Relaxed structures: I41md NbP(001) on I4/mmm Pt2Si(101)

6 cells of NbP(001) on 5 of Pt2Si(101), with [100] along [1-3-1]; the film is strained by +4.9% and +0.5% in the plane and −2.2% along its normal. The learned potential PET-MAD placed the film on the substrate, for up to three pairs of terminations. DFT then relaxed up to 6 Å on each side of the interface, with the rest of the substrate held and the rest of the film rigid, and the same atoms of each slab alone.

The strained slab of I41md NbP(001) alone (30 Nb and 30 P atoms), relaxed in r2SCAN+rVV10:
60
Lattice="5.9068 3.5694 0 -7.8758 7.1388 0 0 0 25.6" pbc="T T F"
Nb -1.606 2.105 6.767
Nb 1.348 3.888 6.767
Nb -3.246 5.078 6.767
Nb -0.293 6.865 6.768
Nb -4.888 8.055 6.767
Nb -1.934 9.838 6.767
P 0.691 1.509 7.471
P 3.646 3.295 7.471
P -0.949 4.484 7.47
P -5.543 5.675 7.47
P 2.004 6.268 7.47
P -2.591 7.458 7.469
Nb -0.129 2.997 9.396
Nb 2.825 4.782 9.396
Nb -1.769 5.972 9.395
Nb -6.364 7.161 9.396
Nb 1.184 7.756 9.395
Nb -3.41 8.946 9.395
P 2.169 2.402 10.32
P -2.426 3.592 10.32
P 5.122 4.187 10.321
P 0.528 5.377 10.32
P -4.066 6.566 10.32
P -1.113 8.351 10.32
Nb 0.692 1.51 12.205
Nb 3.645 3.294 12.205
Nb -0.949 4.484 12.205
Nb -5.543 5.674 12.205
Nb 2.004 6.269 12.205
Nb -2.59 7.459 12.205
P -1.605 2.106 13.111
P 1.349 3.89 13.111
P -3.245 5.08 13.111
P -0.292 6.865 13.111
P -4.886 8.055 13.111
P -1.933 9.839 13.111
Nb 2.174 2.405 14.982
Nb -2.42 3.595 14.982
Nb 5.127 4.19 14.982
Nb 0.533 5.38 14.982
Nb -4.061 6.569 14.982
Nb -1.108 8.354 14.982
P -0.122 3 15.909
P 2.831 4.784 15.909
P -1.763 5.974 15.909
P -6.357 7.164 15.909
P 1.19 7.759 15.909
P -3.404 8.949 15.909
Nb -1.596 2.11 17.828
Nb 1.357 3.895 17.828
Nb -3.237 5.085 17.828
Nb -0.283 6.87 17.828
Nb -4.878 8.059 17.828
Nb -1.924 9.844 17.828
P 0.698 1.513 18.659
P 3.651 3.298 18.659
P -0.943 4.488 18.659
P -5.537 5.677 18.659
P 2.01 6.272 18.659
P -2.584 7.462 18.659
